Relaxed crystal structures

La3YSc4O12 (Pm), relaxed in r2SCAN:
{"group": "Pm", "cell": {"a": 5.615, "b": 8.053, "c": 5.783, "beta": 90.09}, "sites": [["La", "1a", 0, 0, 0], ["La", "1a", 0.4758, 0, 0.4926], ["La", "1b", 0.4996, 0.5, 0.5888], ["Y", "1b", 0.9705, 0.5, 0.101], ["Sc", "2c", 0.4875, 0.2546, 0.0416], ["Sc", "2c", 0.9912, 0.2534, 0.5444], ["O", "1a", 0.5857, 0, 0.07], ["O", "1a", 0.8922, 0, 0.5778], ["O", "1b", 0.0897, 0.5, 0.4876], ["O", "1b", 0.3607, 0.5, 0.008], ["O", "2c", 0.1942, 0.1965, 0.2468], ["O", "2c", 0.2945, 0.2012, 0.7395], ["O", "2c", 0.6984, 0.308, 0.3333], ["O", "2c", 0.7962, 0.3144, 0.8484]]}
